Relaxed structures: Pnma BaI2(001) on Pmc21 AlGaN2(010) [wurtzite (10-10)]

2 cells of BaI2(001) on 6 of AlGaN2(010), with [110] along [001]; the film is strained by +4.0% and −1.9% in the plane and −0.8% along its normal. The learned potential PET-MAD placed the film on the substrate, for up to three pairs of terminations. DFT then relaxed up to 6 Å on each side of the interface, with the rest of the substrate held and the rest of the film rigid, and the same atoms of each slab alone.

The interface (48 Al, 16 Ba, 48 Ga, 32 I and 96 N atoms), relaxed in r2SCAN+rVV10:
240
Lattice="0 10.1755 0 -9.4244 -5.0877 0 0 0 56" pbc="T T F"
N -6.283 -3.123 6.876
N -6.283 1.965 6.876
N -3.141 1.965 6.876
N 0 1.965 6.876
N -3.141 7.052 6.876
N 0 7.052 6.876
Ga -6.283 0.17 7.09
Ga -3.142 0.17 7.09
Ga 0 0.17 7.09
Ga -6.283 5.258 7.09
Ga -3.142 5.258 7.09
Ga 0 5.258 7.09
Al -7.853 -2.557 7.638
Al -7.853 2.531 7.638
Al -4.711 2.531 7.638
Al -1.57 2.531 7.638
Al -4.711 7.619 7.638
Al -1.57 7.619 7.638
N -7.853 -0.666 7.745
N -4.712 -0.666 7.745
N -1.57 -0.666 7.745
N -7.853 4.422 7.745
N -4.712 4.422 7.745
N -1.57 4.422 7.745
N -7.854 -3.193 9.48
N -7.854 1.895 9.48
N -4.713 1.895 9.48
N -1.571 1.895 9.48
N -4.713 6.983 9.48
N -1.571 6.983 9.48
Al -7.854 0.012 9.564
Al -4.712 0.012 9.564
Al -1.571 0.012 9.564
Al -7.854 5.1 9.564
Al -4.712 5.1 9.564
Al -1.571 5.1 9.564
Ga -6.283 -2.558 10.408
N -6.283 -0.589 10.389
N -3.142 -0.589 10.389
Ga -6.283 2.53 10.408
Ga -3.142 2.53 10.408
Ga 0 2.53 10.408
N -6.283 4.499 10.389
N -3.142 4.499 10.389
N 0 4.499 10.389
Ga -3.142 7.618 10.408
Ga 0 7.618 10.408
N 0 9.587 10.389
Ga -6.283 0.002 12.247
Ga -3.141 0.002 12.247
Ga 0 0.002 12.247
Ga -6.283 5.09 12.247
Ga -3.141 5.09 12.247
Ga 0 5.09 12.247
N -6.283 -3.124 12.277
N -6.283 1.963 12.277
N -3.141 1.963 12.277
N 0 1.963 12.277
N -3.141 7.051 12.277
N 0 7.051 12.277
Al -7.854 -2.544 13.149
Al -4.712 -2.544 13.149
Al -7.854 2.544 13.149
Al -4.712 2.544 13.149
Al -1.571 2.544 13.149
Al -1.571 7.632 13.149
N -7.854 -0.655 13.186
N -4.712 -0.655 13.186
N -1.571 -0.655 13.186
N -7.854 4.433 13.186
N -4.712 4.433 13.186
N -1.571 4.433 13.186
N -7.854 -3.199 14.914
N -7.854 1.889 14.914
N -4.712 1.889 14.914
N -1.571 1.889 14.914
N -4.712 6.976 14.914
N -1.571 6.977 14.914
Al -7.854 0 14.951
Al -4.712 0 14.951
Al -1.571 0 14.951
Al -7.854 5.088 14.951
Al -4.712 5.088 14.951
Al -1.571 5.088 14.951
N -6.283 -0.58 15.823
N -3.141 -0.58 15.823
N -6.283 4.507 15.823
N -3.141 4.507 15.823
N 0 4.507 15.823
N 0 9.595 15.823
Ga -6.283 -2.542 15.852
Ga -6.283 2.546 15.852
Ga -3.141 2.546 15.852
Ga 0 2.546 15.852
Ga -3.141 7.634 15.852
Ga 0 7.634 15.852
N -6.283 -3.124 17.711
Ga -6.283 0.002 17.683
Ga -3.141 0.002 17.683
Ga 0 0.002 17.683
N -6.283 1.963 17.711
N -3.141 1.963 17.711
N 0 1.963 17.711
Ga -6.283 5.09 17.683
Ga -3.141 5.09 17.683
Ga 0 5.09 17.683
N -3.141 7.051 17.711
N 0 7.051 17.711
Al -7.854 -2.544 18.584
Al -4.712 -2.544 18.584
N -7.854 -0.655 18.621
N -4.712 -0.655 18.621
N -1.571 -0.655 18.621
Al -7.854 2.544 18.584
Al -4.712 2.544 18.584
Al -1.571 2.544 18.584
N -7.854 4.433 18.621
N -4.712 4.433 18.621
N -1.571 4.433 18.621
Al -1.571 7.632 18.584
N -7.854 -3.199 20.349
N -7.854 1.889 20.349
N -4.712 1.889 20.349
N -1.571 1.889 20.349
N -4.712 6.976 20.349
N -1.571 6.977 20.349
Al -7.854 0 20.386
Al -4.712 0 20.386
Al -1.571 0 20.386
Al -7.854 5.088 20.386
Al -4.712 5.088 20.386
Al -1.571 5.088 20.386
Ga -6.283 -2.542 21.287
N -6.283 -0.58 21.258
N -3.141 -0.58 21.258
Ga -6.283 2.546 21.287
Ga -3.141 2.546 21.287
Ga 0 2.546 21.287
N -6.283 4.507 21.258
N -3.141 4.507 21.258
N 0 4.507 21.258
Ga -3.141 7.634 21.287
Ga 0 7.634 21.287
N 0 9.595 21.258
N -6.285 -3.135 23.144
Ga -9.417 -0.011 23.129
Ga -6.286 -0.002 23.114
Ga -3.131 -0.002 23.116
Ga -0.01 0.001 23.124
N -9.419 1.957 23.139
N -0.004 1.962 23.144
Ga -6.293 5.075 23.13
Ga -3.141 5.077 23.129
N -3.144 7.046 23.14
N -6.273 1.961 23.154
N -3.148 1.957 23.15
Al -7.849 -2.531 23.984
N -4.706 -0.658 24.012
Al -7.849 2.55 23.983
Al -4.706 2.567 24.018
Al -1.581 2.556 23.991
N -4.72 4.445 24.035
N -1.562 4.439 24.038
Al -4.716 7.628 23.996
Al -1.573 7.64 23.967
N -7.837 -0.645 24.058
N -1.572 -0.649 24.076
N -7.883 4.435 24.054
N -7.873 -3.213 25.777
Al -4.711 -0.032 25.784
N -7.847 1.875 25.792
N -4.699 1.869 25.842
N -1.58 1.867 25.795
N -4.715 6.978 25.798
N -1.557 6.978 25.754
Al -7.824 -0.023 25.903
Al -1.601 -0.02 25.907
Al -7.863 5.07 25.873
Al -4.716 5.077 25.876
Al -1.571 5.078 25.874
Ga -0.013 2.723 26.435
Ga -9.422 2.656 26.476
Ga -6.283 2.689 26.544
Ga -6.306 -2.486 26.62
N -9.413 -0.571 26.645
Ga -3.123 2.706 26.621
N -6.299 4.5 26.607
N -3.143 4.532 26.594
Ga -3.123 7.7 26.554
N -6.236 -0.602 26.678
N -3.183 -0.609 26.704
N -0.015 9.581 26.775
Ba -4.777 -0.375 28.945
I -6.452 -3.327 29.193
I -2.572 2.303 29.329
I -2.18 7.223 29.347
I -7.096 2.183 29.498
Ba -9.397 4.959 29.466
I -9.037 -2.517 32.093
I -4.108 -0.138 32.219
Ba -1.445 5.427 32.516
Ba -5.908 2.718 32.786
I -9.375 3.529 32.832
I -4.816 5.963 32.883
I -7.411 0.05 34.878
I -2.699 2.594 34.878
Ba -8.489 -3.331 35.41
Ba -3.777 -0.787 35.41
I -6.624 3.848 35.915
I -1.912 6.392 35.915
I -5.633 -2.886 37.409
I -0.921 -0.342 37.409
Ba -8.48 1.745 37.909
Ba -3.768 4.288 37.909
I -4.848 0.91 38.444
I -0.136 3.454 38.444
I -7.2 4.723 40.183
I -2.488 7.267 40.183
Ba -6.125 -2.071 40.719
Ba -1.413 0.473 40.719
I -7.987 0.927 41.22
I -3.275 3.471 41.22
I -8.981 -2.512 42.712
I -4.269 0.031 42.712
Ba -6.13 3.03 43.216
Ba -1.418 5.574 43.216
I -5.051 6.408 43.749
I -0.339 8.952 43.749
I -7.438 0.045 45.439
I -2.726 2.589 45.439
Ba -8.599 -3.286 46.203
Ba -3.887 -0.742 46.203
I -6.722 3.973 46.456
I -2.01 6.516 46.456
Ba -8.515 1.711 48.224
Ba -3.803 4.255 48.224
I -5.672 -2.889 48.321
I -0.96 -0.345 48.321
I -5.151 1.221 49.108
I -0.439 3.765 49.108

The strained slab of Pnma BaI2(001) alone (16 Ba and 32 I atoms), relaxed in r2SCAN+rVV10:
48
Lattice="0 10.1755 0 -9.4244 -5.0877 0 0 0 33.6" pbc="T T F"
I -7.557 5.103 7.015
I -2.844 7.647 7.015
I -8.083 0.981 7.791
I -3.373 3.526 7.788
Ba -6.21 -2.039 7.879
Ba -1.497 0.507 7.879
I -9.13 -2.335 9.667
I -4.416 0.206 9.666
Ba -6.301 3.127 9.904
Ba -1.59 5.675 9.896
I -5.125 6.453 10.686
I -0.412 8.998 10.687
I -7.453 0.117 12.367
I -2.741 2.661 12.367
Ba -8.531 -3.264 12.899
Ba -3.819 -0.72 12.899
I -6.667 3.915 13.404
I -1.954 6.459 13.404
I -5.675 -2.819 14.898
I -0.963 -0.276 14.898
Ba -8.523 1.812 15.398
Ba -3.81 4.355 15.398
I -4.891 0.977 15.934
I -0.178 3.521 15.934
I -7.242 4.79 17.673
I -2.53 7.334 17.673
Ba -6.167 -2.004 18.208
Ba -1.455 0.54 18.208
I -8.03 0.994 18.709
I -3.317 3.538 18.709
I -9.024 -2.446 20.202
I -4.311 0.098 20.202
Ba -6.172 3.097 20.705
Ba -1.46 5.641 20.705
I -5.094 6.475 21.238
I -0.382 9.019 21.238
I -7.48 0.112 22.928
I -2.768 2.656 22.928
Ba -8.641 -3.219 23.692
Ba -3.929 -0.675 23.692
I -6.765 4.039 23.945
I -2.052 6.583 23.945
Ba -8.557 1.778 25.714
Ba -3.845 4.322 25.714
I -5.714 -2.822 25.81
I -1.002 -0.278 25.81
I -5.193 1.288 26.597
I -0.481 3.832 26.597
